Relaxed point defects in SrMgO2 (Pnma)

Each is one defect in a periodic cell, named by the atoms that it adds and removes. Nearby atoms may have rearranged, and its site needn't be the most stable one. Unless it was free, the lattice is the bulk crystal's, which may come from another functional.

One O vacancy (Mg24O47Sr24, charge +2), loosely relaxed in r2SCAN:
95
Lattice="-11.4191 0 0 -5.7095 -10.2485 0 -5.7095 0 10.8474" pbc="T T T"
O -7.421 -5.999 0.248
O -1.712 -2.544 0.247
O -13.143 -9.396 0.254
O -7.358 -9.396 0.33
O -13.133 -5.985 0.261
O -7.423 -2.558 0.261
Mg -13.787 -7.69 1.21
Mg -8.012 -7.661 1.228
Mg -13.775 -4.263 1.172
Mg -8.065 -4.28 1.172
Mg -8.077 -0.853 1.211
Mg -2.301 -0.882 1.229
Sr -16.544 -9.396 1.531
Sr -10.878 -9.396 1.523
Sr -10.858 -5.961 1.531
Sr -5.136 -5.982 1.527
Sr -10.845 -2.56 1.526
Sr -5.147 -2.58 1.531
O -12.267 -7.69 2.708
O -9.414 -7.673 2.682
O -6.538 -7.684 2.708
O -15.115 -4.283 2.712
O -12.256 -4.261 2.695
O -9.406 -4.259 2.712
O -6.545 -4.28 2.694
O -12.247 -0.859 2.708
O -6.557 -0.853 2.708
O -3.704 -0.868 2.682
O -15.119 -7.72 2.768
O -9.41 -0.822 2.769
Sr -8.049 -9.396 3.811
Sr -13.675 -9.396 3.911
Sr -13.696 -5.962 3.883
Sr -8.003 -5.968 3.894
Sr -13.713 -2.573 3.894
Sr -7.987 -2.581 3.882
Mg -10.913 -7.677 4.229
Mg -10.917 -4.265 4.244
Mg -5.208 -4.278 4.245
Mg -5.203 -0.866 4.228
Mg -16.638 -7.667 4.252
Mg -10.928 -0.875 4.253
O -10.258 -9.396 5.14
O -15.972 -5.986 5.173
O -10.265 -5.981 5.166
O -10.263 -2.557 5.173
O -4.556 -2.562 5.166
O -16.025 -9.395 5.378
O -18.353 -7.664 5.628
O -12.643 -0.879 5.629
O -12.563 -7.691 5.714
O -12.577 -4.263 5.687
O -6.868 -4.28 5.687
O -6.853 -0.853 5.713
Mg -17.814 -9.395 6.385
Mg -11.861 -9.396 6.545
Mg -17.643 -5.99 6.593
Mg -11.908 -5.958 6.587
Mg -11.933 -2.553 6.593
Mg -6.198 -2.585 6.589
Sr -9.146 -7.66 6.941
Sr -14.763 -7.606 6.906
Sr -9.133 -4.273 6.949
Sr -14.856 -0.883 6.942
Sr -9.054 -0.936 6.905
Sr -14.844 -4.271 6.951
O -18.89 -9.397 8.101
O -10.561 -9.396 8.129
O -16.306 -6.06 8.132
O -13.429 -5.972 8.125
O -10.583 -5.971 8.138
O -7.736 -5.988 8.137
O -16.291 -2.573 8.138
O -13.445 -2.556 8.138
O -7.721 -2.572 8.125
O -10.595 -2.485 8.131
O -13.634 -9.396 8.175
Sr -11.958 -7.665 9.309
Sr -17.697 -4.264 9.317
Sr -11.988 -4.279 9.317
Sr -6.247 -0.879 9.308
Sr -17.769 -7.581 9.426
Sr -12.059 -0.962 9.425
Mg -20.462 -9.395 9.685
Mg -14.783 -6.005 9.659
Mg -9.092 -5.957 9.67
Mg -14.801 -2.586 9.672
Mg -9.074 -2.538 9.659
Mg -14.563 -9.395 9.907
O -15.461 -7.75 10.505
O -9.752 -0.791 10.503
O -21.124 -7.688 10.571
O -15.434 -4.297 10.569
O -9.725 -4.246 10.568
O -15.414 -0.854 10.571

One O vacancy (Mg24O47Sr24, charge +1, atomic moments summing to 0.3 μB), loosely relaxed in r2SCAN:
95
Lattice="-11.4191 0 0 -5.7095 -10.2485 0 -5.7095 0 10.8474" pbc="T T T"
O -13.124 -9.396 0.256
O -7.377 -9.396 0.304
O -13.118 -5.987 0.256
O -7.413 -5.984 0.254
O -7.409 -2.556 0.256
O -1.704 -2.559 0.253
Mg -13.776 -7.69 1.19
Mg -8.031 -7.668 1.209
Mg -13.77 -4.272 1.174
Mg -8.06 -4.272 1.175
Mg -8.067 -0.853 1.19
Mg -2.322 -0.875 1.209
Sr -16.547 -9.396 1.533
Sr -10.864 -9.395 1.529
Sr -10.852 -5.972 1.531
Sr -5.136 -5.976 1.529
Sr -10.845 -2.565 1.527
Sr -5.142 -2.57 1.531
O -15.114 -7.695 2.733
O -12.262 -7.688 2.706
O -9.405 -7.679 2.704
O -6.543 -7.68 2.702
O -15.11 -4.276 2.717
O -12.255 -4.267 2.702
O -9.401 -4.265 2.717
O -6.546 -4.275 2.702
O -12.253 -0.862 2.702
O -6.553 -0.854 2.706
O -3.695 -0.863 2.704
O -9.405 -0.848 2.733
Sr -13.705 -9.396 3.906
Sr -8.02 -9.396 3.859
Sr -13.701 -5.973 3.892
Sr -8.001 -5.975 3.904
Sr -13.71 -2.567 3.903
Sr -7.992 -2.569 3.893
Mg -16.63 -7.682 4.241
Mg -10.917 -7.684 4.237
Mg -10.916 -4.266 4.247
Mg -5.207 -4.276 4.247
Mg -10.921 -0.862 4.241
Mg -5.207 -0.859 4.237
O -16.004 -9.396 5.226
O -10.27 -9.396 5.152
O -15.974 -5.988 5.168
O -10.272 -5.981 5.163
O -10.264 -2.555 5.168
O -4.562 -2.562 5.163
O -18.326 -7.678 5.652
O -12.577 -7.688 5.703
O -12.577 -4.264 5.688
O -6.868 -4.279 5.688
O -12.616 -0.864 5.653
O -6.867 -0.854 5.703
Mg -17.727 -9.395 6.493
Mg -11.903 -9.395 6.578
Mg -17.638 -5.99 6.597
Mg -11.918 -5.967 6.595
Mg -11.929 -2.553 6.597
Mg -6.208 -2.576 6.594
Sr -14.814 -7.657 6.935
Sr -9.145 -7.679 6.942
Sr -14.854 -0.864 6.942
Sr -9.103 -0.886 6.934
Sr -14.846 -4.267 6.951
Sr -9.137 -4.276 6.951
O -19.075 -9.396 8.118
O -10.586 -9.396 8.136
O -16.298 -6.011 8.139
O -13.438 -5.978 8.125
O -10.583 -5.977 8.14
O -7.732 -5.991 8.132
O -16.293 -2.566 8.139
O -13.442 -2.553 8.132
O -7.728 -2.566 8.125
O -10.588 -2.532 8.14
O -13.533 -9.396 8.163
Sr -11.969 -7.673 9.309
Sr -17.696 -4.273 9.31
Sr -11.986 -4.271 9.309
Sr -6.26 -0.87 9.309
Sr -17.734 -7.647 9.359
Sr -12.024 -0.897 9.358
Mg -20.477 -9.395 9.675
Mg -14.782 -5.99 9.665
Mg -9.078 -5.97 9.668
Mg -14.787 -2.573 9.669
Mg -9.073 -2.553 9.665
Mg -14.618 -9.396 9.839
O -21.134 -7.686 10.575
O -15.434 -7.718 10.554
O -15.428 -4.28 10.578
O -9.719 -4.263 10.578
O -15.424 -0.856 10.575
O -9.725 -0.825 10.554

One Sr vacancy (Mg24O48Sr23, charge -1, atomic moments summing to 0.9 μB), loosely relaxed in r2SCAN:
95
Lattice="-11.4191 0 0 -5.7095 -10.2485 0 -5.7095 0 10.8474" pbc="T T T"
O -7.567 -9.395 0.231
O -13.109 -9.392 0.278
O -13.092 -5.951 0.266
O -7.417 -6.002 0.252
O -7.385 -2.59 0.266
O -1.708 -2.54 0.253
Mg -13.846 -7.696 1.133
Mg -8.133 -0.84 1.13
Mg -8.021 -7.714 1.197
Mg -13.769 -4.258 1.169
Mg -8.059 -4.285 1.168
Mg -2.311 -0.828 1.197
Sr -10.843 -9.392 1.5
Sr -5.141 -6.103 1.5
Sr -10.846 -5.96 1.515
Sr -5.136 -2.579 1.507
Sr -10.851 -2.441 1.495
O -12.232 -7.691 2.706
O -9.395 -7.696 2.728
O -15.105 -4.273 2.713
O -9.395 -4.262 2.713
O -6.536 -4.29 2.692
O -12.244 -4.247 2.692
O -9.345 -0.94 2.749
O -6.525 -0.853 2.705
O -3.688 -0.844 2.73
O -15.056 -7.593 2.752
O -6.595 -7.608 2.754
O -12.299 -0.933 2.753
Sr -13.749 -9.39 3.834
Sr -7.933 -9.393 3.892
Sr -13.676 -5.963 3.89
Sr -7.997 -5.97 3.917
Sr -13.706 -2.569 3.917
Sr -7.969 -2.579 3.901
Mg -16.59 -7.72 4.167
Mg -10.912 -4.25 4.231
Mg -5.203 -4.292 4.23
Mg -10.88 -0.817 4.171
Mg -10.911 -7.694 4.262
Mg -5.201 -0.844 4.262
O -15.964 -9.392 5.152
O -10.248 -9.393 5.175
O -15.974 -5.986 5.157
O -10.274 -5.97 5.151
O -10.267 -2.553 5.155
O -4.565 -2.571 5.15
O -18.296 -7.698 5.709
O -12.573 -7.687 5.678
O -12.578 -4.268 5.682
O -6.867 -4.271 5.683
O -6.861 -0.85 5.679
O -12.585 -0.841 5.711
Mg -17.639 -9.393 6.612
Mg -11.943 -9.392 6.613
Mg -17.63 -5.987 6.592
Mg -11.927 -5.98 6.608
Mg -11.92 -2.554 6.593
Mg -6.218 -2.558 6.608
Sr -14.853 -7.696 6.942
Sr -14.853 -4.285 6.949
Sr -9.142 -4.255 6.946
Sr -9.141 -0.844 6.937
Sr -9.134 -7.695 6.986
Sr -14.844 -0.844 6.984
O -16.306 -9.396 8.142
O -13.446 -9.395 8.125
O -16.297 -5.983 8.13
O -13.437 -6.001 8.129
O -10.59 -5.964 8.13
O -7.726 -5.943 8.111
O -16.3 -2.575 8.13
O -13.436 -2.596 8.111
O -10.587 -2.556 8.13
O -7.728 -2.538 8.129
O -19.167 -9.395 8.156
O -10.605 -9.395 8.154
Sr -17.73 -7.678 9.318
Sr -17.689 -4.261 9.314
Sr -11.979 -4.28 9.315
Sr -12.02 -0.862 9.321
Sr -11.965 -7.723 9.402
Sr -6.256 -0.817 9.403
Mg -9.051 -5.931 9.645
Mg -14.76 -2.609 9.644
Mg -20.521 -9.393 9.747
Mg -14.804 -9.392 9.68
Mg -14.784 -6.001 9.665
Mg -9.074 -2.538 9.665
O -21.053 -7.606 10.498
O -15.342 -0.933 10.498
O -15.502 -7.667 10.581
O -15.416 -4.291 10.572
O -9.706 -4.249 10.572
O -9.791 -0.872 10.578

One Mg vacancy (Mg23O48Sr24, charge -1, atomic moments summing to 0.9 μB), relaxed in r2SCAN:
95
Lattice="-11.4191 0 0 -5.7095 -10.2485 0 -5.7095 0 10.8474" pbc="T T T"
O -13.116 -9.394 0.235
O -13.131 -5.979 0.267
O -7.397 -5.959 0.253
O -7.422 -2.562 0.268
O -1.689 -2.582 0.254
O -7.29 -9.394 0.39
Mg -8.125 -7.691 1.113
Mg -2.416 -0.849 1.112
Mg -13.75 -7.689 1.179
Mg -13.777 -4.28 1.181
Mg -8.068 -4.262 1.181
Mg -8.04 -0.852 1.179
Sr -10.766 -9.395 1.385
Sr -5.146 -5.986 1.522
Sr -10.856 -2.555 1.518
Sr -16.559 -9.395 1.571
Sr -10.865 -5.964 1.554
Sr -5.157 -2.576 1.551
O -15.088 -7.669 2.72
O -12.245 -7.704 2.682
O -9.389 -7.694 2.737
O -6.522 -7.649 2.734
O -15.11 -4.287 2.727
O -12.265 -4.252 2.727
O -9.401 -4.252 2.727
O -6.556 -4.287 2.727
O -12.231 -0.893 2.735
O -9.379 -0.873 2.72
O -6.535 -0.838 2.682
O -3.679 -0.848 2.737
Sr -7.983 -9.395 3.83
Sr -13.695 -9.395 3.879
Sr -13.695 -5.984 3.906
Sr -7.992 -5.984 3.887
Sr -13.703 -2.556 3.891
Sr -7.986 -2.556 3.908
Mg -16.604 -7.668 4.244
Mg -10.898 -7.693 4.204
Mg -10.908 -4.26 4.25
Mg -5.198 -4.282 4.25
Mg -10.894 -0.873 4.244
Mg -5.188 -0.848 4.204
O -15.991 -9.394 5.115
O -10.254 -9.394 5.16
O -15.965 -5.981 5.184
O -10.261 -5.974 5.156
O -10.256 -2.56 5.183
O -4.553 -2.567 5.155
O -12.561 -7.667 5.632
O -6.85 -0.875 5.632
O -18.317 -7.669 5.667
O -12.566 -4.272 5.705
O -6.857 -4.27 5.705
O -12.607 -0.872 5.668
Mg -17.685 -9.394 6.481
Mg -11.872 -9.395 6.489
Mg -17.634 -5.984 6.605
Mg -11.93 -5.991 6.6
Mg -11.925 -2.558 6.605
Mg -6.221 -2.551 6.6
Sr -9.137 -7.644 6.923
Sr -14.846 -0.898 6.92
Sr -14.832 -7.728 7.035
Sr -14.841 -4.279 6.95
Sr -9.132 -4.261 6.951
Sr -9.122 -0.814 7.034
O -13.247 -9.396 7.938
O -16.475 -9.395 7.99
O -19.216 -9.396 8.114
O -10.559 -9.396 8.123
O -16.294 -5.956 8.134
O -13.454 -5.982 8.143
O -10.598 -6 8.137
O -7.729 -5.986 8.135
O -13.439 -2.555 8.136
O -10.585 -2.584 8.133
O -7.745 -2.559 8.144
O -16.308 -2.54 8.137
Sr -17.616 -7.68 9.348
Sr -17.698 -4.258 9.335
Sr -11.989 -4.282 9.335
Sr -11.906 -0.862 9.349
Sr -12.07 -7.721 9.356
Sr -6.36 -0.821 9.358
Mg -20.481 -9.395 9.722
Mg -9.071 -6.011 9.676
Mg -14.806 -5.942 9.705
Mg -9.097 -2.6 9.706
Mg -14.781 -2.532 9.676
O -21.152 -7.701 10.592
O -9.722 -4.324 10.584
O -15.431 -4.219 10.583
O -15.441 -0.84 10.591
O -15.558 -7.451 10.731
O -9.848 -1.09 10.731

Sr in place of one O atom (Mg24O47Sr25, charge +4), loosely relaxed in r2SCAN:
96
Lattice="-11.4191 0 0 -5.7095 -10.2485 0 -5.7095 0 10.8474" pbc="T T T"
O -7.422 -6.031 0.219
O -1.722 -2.493 0.217
O -13.217 -9.398 0.302
O -13.205 -5.944 0.281
O -7.299 -9.374 0.432
O -7.559 -2.617 0.397
Mg -13.806 -7.668 1.234
Mg -8.099 -4.357 1.18
Mg -13.774 -4.215 1.163
Mg -7.91 -7.615 1.312
Mg -2.227 -0.899 1.291
Mg -8.129 -0.846 1.313
Sr -10.886 -9.385 1.506
Sr -10.865 -5.953 1.511
Sr -5.112 -5.979 1.533
Sr -10.83 -2.569 1.543
Sr -5.135 -2.596 1.53
Sr -16.51 -9.39 1.564
O -9.391 -7.653 2.642
O -12.25 -7.671 2.702
O -6.499 -7.666 2.732
O -15.11 -4.276 2.685
O -9.413 -4.281 2.713
O -6.532 -4.313 2.684
O -12.25 -4.243 2.683
O -12.218 -0.87 2.723
O -6.541 -0.852 2.704
O -3.686 -0.883 2.657
O -15.105 -7.726 2.807
O -9.406 -0.804 2.853
Sr -8.06 -9.392 3.752
Sr -7.947 -2.641 3.799
Sr -13.611 -9.359 3.902
Sr -7.994 -5.963 3.914
Sr -13.678 -5.934 3.857
Sr -13.697 -2.589 3.908
Mg -10.857 -7.648 4.193
Mg -10.906 -4.263 4.239
Mg -5.178 -4.3 4.222
Mg -5.136 -0.882 4.199
Mg -16.629 -7.634 4.258
Mg -10.939 -0.893 4.269
O -10.161 -9.369 5.1
O -15.951 -5.982 5.173
O -10.248 -5.971 5.174
O -10.25 -2.573 5.169
O -4.502 -2.602 5.157
O -16.06 -9.423 5.563
O -18.394 -7.614 5.59
O -12.695 -0.888 5.592
O -12.492 -7.707 5.72
O -6.869 -4.267 5.671
O -12.555 -4.249 5.707
O -6.634 -0.844 5.696
Mg -17.971 -9.361 6.24
Mg -11.675 -9.375 6.445
Mg -6.097 -2.629 6.544
Mg -17.637 -5.985 6.583
Mg -11.877 -5.943 6.57
Mg -11.937 -2.503 6.591
Sr -8.764 -1.105 6.553
Sr -14.685 -7.539 6.821
Sr -9.146 -7.619 6.929
Sr -14.831 -4.296 6.94
Sr -9.133 -4.277 6.935
Sr -14.846 -0.916 6.944
O -18.744 -9.423 8.107
O -10.534 -9.384 8.117
O -16.326 -6.106 8.109
O -13.424 -5.989 8.126
O -7.769 -5.957 8.124
O -10.593 -5.929 8.139
O -16.302 -2.599 8.139
O -7.735 -2.571 8.093
O -10.63 -2.107 8.102
O -13.854 -9.469 8.223
O -13.479 -2.612 8.182
Sr -16.222 -9.932 8.281
Sr -11.942 -7.657 9.278
Sr -17.745 -4.26 9.299
Sr -12.039 -4.32 9.323
Sr -6.262 -0.878 9.259
Sr -17.884 -7.481 9.482
Mg -14.835 -6.051 9.625
Mg -9.092 -2.44 9.631
Mg -20.52 -9.372 9.729
Mg -9.128 -5.897 9.669
Mg -14.914 -2.671 9.673
Sr -12.418 -1.121 9.686
Mg -14.444 -9.33 10.095
O -15.568 -7.804 10.405
O -9.774 -4.155 10.5
O -15.41 -0.878 10.549
O -9.845 -0.681 10.453
O -21.15 -7.649 10.563
O -15.498 -4.364 10.561

Sr in place of one O atom (Mg24O47Sr25, charge -4), loosely relaxed in r2SCAN:
96
Lattice="-11.4191 0 0 -5.7095 -10.2485 0 -5.7095 0 10.8474" pbc="T T T"
O -13.049 -9.418 0.228
O -13.035 -5.967 0.228
O -1.658 -2.614 0.227
O -7.346 -2.539 0.223
O -7.431 -9.535 0.266
O -7.432 -5.917 0.357
Mg -8.121 -7.752 1.107
Mg -13.688 -7.684 1.088
Mg -13.755 -4.282 1.138
Mg -8.026 -0.876 1.136
Mg -8.031 -4.167 1.235
Mg -2.326 -0.972 1.212
Sr -10.852 -9.433 1.513
Sr -10.814 -5.96 1.526
Sr -5.106 -2.611 1.522
Sr -10.822 -2.536 1.542
Sr -16.545 -9.414 1.604
Sr -5.183 -6.033 1.774
O -6.744 -7.83 2.418
O -14.958 -7.665 2.516
O -9.336 -0.9 2.641
O -12.183 -7.698 2.685
O -9.466 -7.718 2.653
O -15.042 -4.252 2.684
O -12.179 -4.214 2.675
O -9.408 -4.208 2.749
O -6.58 -4.094 2.678
O -12.302 -0.995 2.686
O -3.727 -0.967 2.719
O -6.498 -0.914 2.677
Sr -13.563 -9.521 3.752
Sr -8.195 -9.533 3.837
Sr -8.043 -5.945 3.803
Sr -13.461 -5.832 3.775
Sr -13.694 -2.615 3.976
Sr -8.01 -2.525 3.962
Mg -17.495 -7.994 4.202
Mg -10.887 -7.691 4.258
O -16.999 -6.177 4.259
Mg -5.217 -4.301 4.299
Mg -10.861 -4.198 4.274
Mg -5.219 -0.943 4.271
Mg -10.959 -0.705 4.304
Sr -15.103 -7.596 4.906
O -10.347 -9.462 5.124
O -10.295 -5.935 5.133
O -4.521 -2.574 5.21
O -10.245 -2.513 5.199
O -7.591 -7.735 5.41
O -12.464 -7.676 5.729
O -12.459 -4.201 5.712
O -6.922 -4.238 5.71
O -6.782 -0.962 5.704
O -12.634 -0.895 5.743
Mg -17.709 -6.171 6.358
Mg -12.009 -9.443 6.595
Mg -11.966 -5.945 6.624
Mg -6.168 -2.622 6.634
Mg -11.87 -2.532 6.634
Mg -17.675 -9.311 6.653
Sr -9.101 -4.302 6.947
Sr -9.263 -7.699 6.981
Sr -14.837 -0.863 6.953
Sr -9.067 -0.857 7.025
Sr -14.774 -4.316 7.109
Sr -14.834 -7.694 7.578
O -19.144 -9.399 8.139
O -10.594 -9.438 8.148
O -7.725 -6.005 8.118
O -10.576 -5.961 8.168
O -16.252 -2.554 8.184
O -10.543 -2.608 8.18
O -7.682 -2.609 8.155
O -13.387 -2.534 8.164
O -13.348 -9.503 8.267
O -13.311 -5.914 8.304
O -16.225 -9.577 8.396
O -16.145 -5.836 8.526
Sr -17.634 -7.66 9.25
Sr -17.684 -4.291 9.321
Sr -11.909 -7.713 9.399
Sr -11.907 -4.257 9.394
Sr -11.98 -0.882 9.356
Sr -6.22 -0.898 9.371
Mg -20.449 -9.41 9.66
Mg -9.04 -5.984 9.664
Mg -14.735 -2.55 9.68
Mg -9.03 -2.606 9.665
Mg -14.72 -9.573 9.789
Mg -14.679 -5.857 9.851
O -21.062 -7.702 10.501
O -15.297 -7.737 10.535
O -9.661 -4.298 10.591
O -15.363 -0.85 10.57
O -15.377 -4.157 10.723
O -9.703 -0.988 10.683

Sr in place of one O atom (Mg24O47Sr25, charge +1, atomic moments summing to 0.4 μB), loosely relaxed in r2SCAN:
96
Lattice="-11.4191 0 0 -5.7095 -10.2485 0 -5.7095 0 10.8474" pbc="T T T"
O -13.099 -5.951 0.204
O -7.389 -2.592 0.203
O -13.179 -9.395 0.341
O -7.441 -9.396 0.287
O -7.472 -5.964 0.29
O -1.762 -2.578 0.289
Mg -13.831 -7.585 1.042
Mg -8.122 -0.958 1.04
Mg -8.054 -7.677 1.194
Mg -13.791 -4.303 1.212
Mg -8.082 -4.239 1.212
Mg -2.345 -0.866 1.194
Sr -16.619 -9.396 1.524
Sr -10.805 -9.396 1.49
Sr -10.858 -5.975 1.528
Sr -5.189 -5.937 1.504
Sr -10.899 -2.606 1.503
Sr -5.149 -2.568 1.527
O -9.418 -0.971 2.549
O -15.127 -7.572 2.552
O -9.394 -7.696 2.699
O -12.217 -7.647 2.689
O -6.551 -7.641 2.694
O -15.137 -4.27 2.733
O -12.287 -4.311 2.706
O -9.428 -4.272 2.734
O -6.577 -4.231 2.706
O -12.261 -0.902 2.694
O -6.506 -0.896 2.688
O -3.685 -0.846 2.7
Sr -13.73 -9.397 3.287
Sr -7.933 -9.396 3.877
Sr -13.752 -6.011 3.916
Sr -8.001 -5.962 3.883
Sr -13.711 -2.581 3.882
Sr -8.043 -2.531 3.916
Mg -10.864 -7.684 4.223
Mg -16.604 -7.629 4.237
Mg -10.939 -4.319 4.232
Mg -5.23 -4.223 4.232
Mg -10.895 -0.914 4.236
Mg -5.155 -0.859 4.223
O -10.137 -9.395 5.153
O -10.244 -5.988 5.168
O -16.046 -5.871 5.217
O -10.338 -2.672 5.216
O -4.534 -2.555 5.169
O -18.284 -7.652 5.728
O -12.644 -4.335 5.679
O -6.934 -4.209 5.679
O -12.574 -0.89 5.728
O -12.421 -7.725 5.76
O -6.71 -0.818 5.758
Sr -14.073 -9.397 5.962
Mg -17.718 -9.395 6.62
Mg -11.56 -9.396 6.566
Mg -11.919 -5.977 6.611
Mg -17.72 -5.885 6.602
Mg -12.011 -2.657 6.602
Mg -6.209 -2.566 6.611
Sr -9.174 -4.355 6.933
Sr -14.884 -4.188 6.933
Sr -9.099 -7.668 6.957
Sr -14.808 -0.875 6.958
Sr -15.079 -7.285 7.161
Sr -9.369 -1.257 7.155
O -16.226 -9.397 7.964
O -10.613 -5.994 8.143
O -7.759 -5.971 8.126
O -13.468 -2.572 8.125
O -16.323 -2.549 8.143
O -19.115 -9.396 8.163
O -13.427 -9.396 8.187
O -10.513 -9.396 8.176
O -13.482 -5.921 8.185
O -16.407 -5.827 8.214
O -10.695 -2.714 8.214
O -7.772 -2.621 8.184
Sr -17.734 -7.661 9.325
Sr -12.001 -7.693 9.308
Sr -12.024 -0.881 9.325
Sr -6.292 -0.85 9.308
Sr -12.038 -4.307 9.378
Sr -17.749 -4.236 9.379
Mg -9.111 -5.961 9.64
Mg -14.821 -2.582 9.64
Mg -20.504 -9.395 9.666
Mg -14.765 -9.396 9.656
Mg -14.777 -5.91 9.773
Mg -9.067 -2.632 9.772
O -21.137 -7.67 10.52
O -15.458 -7.686 10.513
O -15.427 -0.872 10.519
O -9.749 -0.856 10.515
O -9.744 -4.309 10.621
O -15.454 -4.233 10.621

Sr in place of one O atom (Mg24O47Sr25, charge -3, atomic moments summing to 0.4 μB), loosely relaxed in r2SCAN:
96
Lattice="-11.4191 0 0 -5.7095 -10.2485 0 -5.7095 0 10.8474" pbc="T T T"
O -7.413 -9.535 0.249
O -13.039 -5.968 0.23
O -1.656 -2.607 0.224
O -7.343 -2.542 0.222
O -13.061 -9.417 0.255
O -7.431 -5.933 0.378
Mg -8.101 -7.767 1.116
Mg -13.693 -7.677 1.094
Mg -13.757 -4.277 1.125
Mg -8.026 -0.887 1.133
Mg -8.023 -4.174 1.236
Mg -2.32 -0.965 1.206
Sr -10.839 -9.432 1.492
Sr -10.807 -5.96 1.52
Sr -5.102 -2.613 1.516
Sr -10.821 -2.545 1.531
Sr -16.528 -9.428 1.589
Sr -5.183 -6.048 1.772
O -6.727 -7.875 2.453
O -14.956 -7.698 2.542
O -9.332 -0.905 2.648
O -12.182 -7.694 2.682
O -9.457 -7.723 2.655
O -15.038 -4.262 2.682
O -12.17 -4.214 2.678
O -6.569 -4.107 2.68
O -12.295 -0.987 2.691
O -3.724 -0.96 2.713
O -6.496 -0.905 2.664
O -9.4 -4.219 2.756
Sr -13.528 -9.519 3.739
Sr -8.19 -9.537 3.842
Sr -8.025 -5.96 3.804
Sr -13.459 -5.807 3.771
Sr -7.997 -2.544 3.946
Sr -13.705 -2.614 3.974
Mg -17.463 -8.005 4.23
Mg -10.889 -7.697 4.25
O -16.944 -6.192 4.263
Mg -5.228 -4.298 4.293
Mg -10.854 -4.193 4.274
Mg -5.219 -0.937 4.257
Mg -10.984 -0.764 4.275
Sr -15.079 -7.585 4.93
O -10.35 -9.461 5.125
O -10.31 -5.949 5.121
O -4.547 -2.566 5.203
O -10.234 -2.491 5.189
O -7.558 -7.759 5.429
O -12.508 -7.697 5.72
O -12.448 -4.195 5.709
O -6.913 -4.25 5.714
O -12.626 -0.883 5.741
O -6.828 -0.93 5.678
Mg -17.704 -6.169 6.384
Mg -11.99 -9.441 6.605
Mg -11.981 -5.951 6.62
Mg -6.184 -2.604 6.623
Mg -11.882 -2.528 6.641
Mg -17.699 -9.3 6.683
Sr -9.111 -4.302 6.948
Sr -9.264 -7.698 6.983
Sr -14.839 -0.86 6.961
Sr -9.091 -0.866 6.997
Sr -14.776 -4.298 7.123
Sr -14.854 -7.661 7.624
O -10.595 -9.432 8.15
O -7.725 -6.004 8.116
O -7.698 -2.585 8.139
O -13.361 -9.504 8.233
O -19.15 -9.392 8.156
O -10.582 -5.965 8.16
O -10.545 -2.597 8.174
O -16.264 -2.547 8.176
O -13.388 -2.524 8.165
O -13.316 -5.904 8.314
O -16.238 -9.578 8.359
O -16.154 -5.827 8.545
Sr -17.639 -7.654 9.267
Sr -17.69 -4.278 9.321
Sr -11.921 -7.71 9.398
Sr -11.906 -4.254 9.39
Sr -11.977 -0.877 9.358
Sr -6.228 -0.893 9.364
Mg -20.455 -9.406 9.67
Mg -9.047 -5.986 9.664
Mg -9.034 -2.596 9.661
Mg -14.737 -2.549 9.682
Mg -14.716 -9.572 9.768
Mg -14.677 -5.851 9.866
O -21.079 -7.699 10.523
O -15.287 -7.746 10.527
O -9.66 -4.293 10.582
O -15.369 -0.85 10.575
O -15.373 -4.156 10.728
O -9.701 -0.975 10.671

Mg in place of one O atom (Mg25O47Sr24, charge +4), loosely relaxed in r2SCAN:
96
Lattice="-11.4191 0 0 -5.7095 -10.2485 0 -5.7095 0 10.8474" pbc="T T T"
O -13.319 -9.363 0.163
O -7.403 -5.955 0.215
O -1.761 -2.512 0.225
O -13.197 -5.954 0.255
O -7.521 -2.566 0.329
O -7.333 -9.347 0.381
Mg -13.831 -7.631 1.193
Mg -13.787 -4.251 1.185
Mg -8.099 -4.295 1.168
Mg -7.999 -7.569 1.285
Mg -8.149 -0.854 1.259
Mg -2.278 -0.87 1.269
Sr -10.898 -9.369 1.541
Sr -10.877 -5.939 1.534
Sr -5.154 -5.946 1.512
Sr -10.872 -2.577 1.512
Sr -5.155 -2.579 1.513
Sr -16.594 -9.368 1.622
O -15.123 -7.667 2.739
O -12.282 -7.676 2.69
O -9.416 -7.65 2.705
O -6.549 -7.634 2.733
O -15.13 -4.265 2.702
O -9.422 -4.275 2.715
O -6.553 -4.271 2.691
O -12.282 -4.249 2.704
O -12.266 -0.868 2.703
O -3.717 -0.854 2.665
O -6.577 -0.822 2.678
O -9.422 -0.853 2.772
Sr -8.036 -9.377 3.844
Sr -7.972 -2.634 3.787
Sr -13.695 -9.332 3.864
Sr -8.003 -5.951 3.917
Sr -13.719 -5.945 3.891
Sr -13.718 -2.577 3.895
Mg -16.605 -7.635 4.212
Mg -10.882 -7.644 4.174
Mg -10.938 -4.263 4.247
Mg -5.197 -4.294 4.222
Mg -10.929 -0.896 4.176
Mg -5.176 -0.871 4.172
O -10.204 -9.362 5.095
O -4.541 -2.59 5.15
O -15.956 -9.416 5.161
O -15.985 -5.989 5.187
O -10.292 -5.979 5.18
O -10.29 -2.56 5.153
O -12.692 -0.831 5.636
O -18.353 -7.709 5.681
O -6.903 -4.286 5.681
O -12.567 -4.23 5.735
O -6.644 -0.84 5.713
O -12.577 -7.736 5.77
Mg -17.582 -9.414 6.278
Mg -11.676 -9.365 6.414
Sr -8.838 -1.038 6.432
Mg -17.653 -6.005 6.6
Mg -11.953 -5.958 6.592
Mg -6.158 -2.645 6.562
Mg -11.946 -2.462 6.597
Sr -14.931 -0.978 6.828
Sr -9.18 -7.563 6.856
Sr -14.849 -4.314 6.934
Sr -14.879 -7.68 6.96
Sr -9.168 -4.262 6.953
O -17.203 -9.467 8.127
O -10.482 -9.375 8.126
O -16.317 -6.001 8.144
O -13.465 -6.002 8.124
O -7.773 -6.027 8.129
O -10.616 -5.938 8.134
O -16.332 -2.581 8.129
O -7.766 -2.561 8.073
O -13.51 -2.528 8.143
O -10.584 -2.205 8.144
O -14.087 -9.652 8.279
Mg -10.081 -0.371 8.59
Sr -11.996 -7.596 9.302
Sr -17.739 -4.28 9.301
Sr -12.021 -4.253 9.303
Sr -6.347 -0.893 9.259
Sr -17.699 -7.553 9.431
Sr -12.436 -0.968 9.56
Mg -14.803 -5.956 9.669
Mg -9.118 -5.946 9.674
Mg -14.931 -2.62 9.653
Mg -9.03 -2.568 9.691
Mg -20.782 -9.352 9.886
Mg -14.558 -9.226 10.122
O -9.772 -4.211 10.524
O -9.827 -0.707 10.49
O -15.462 -7.625 10.624
O -9.855 -7.615 10.612
O -15.499 -4.295 10.58
O -15.514 -0.883 10.577
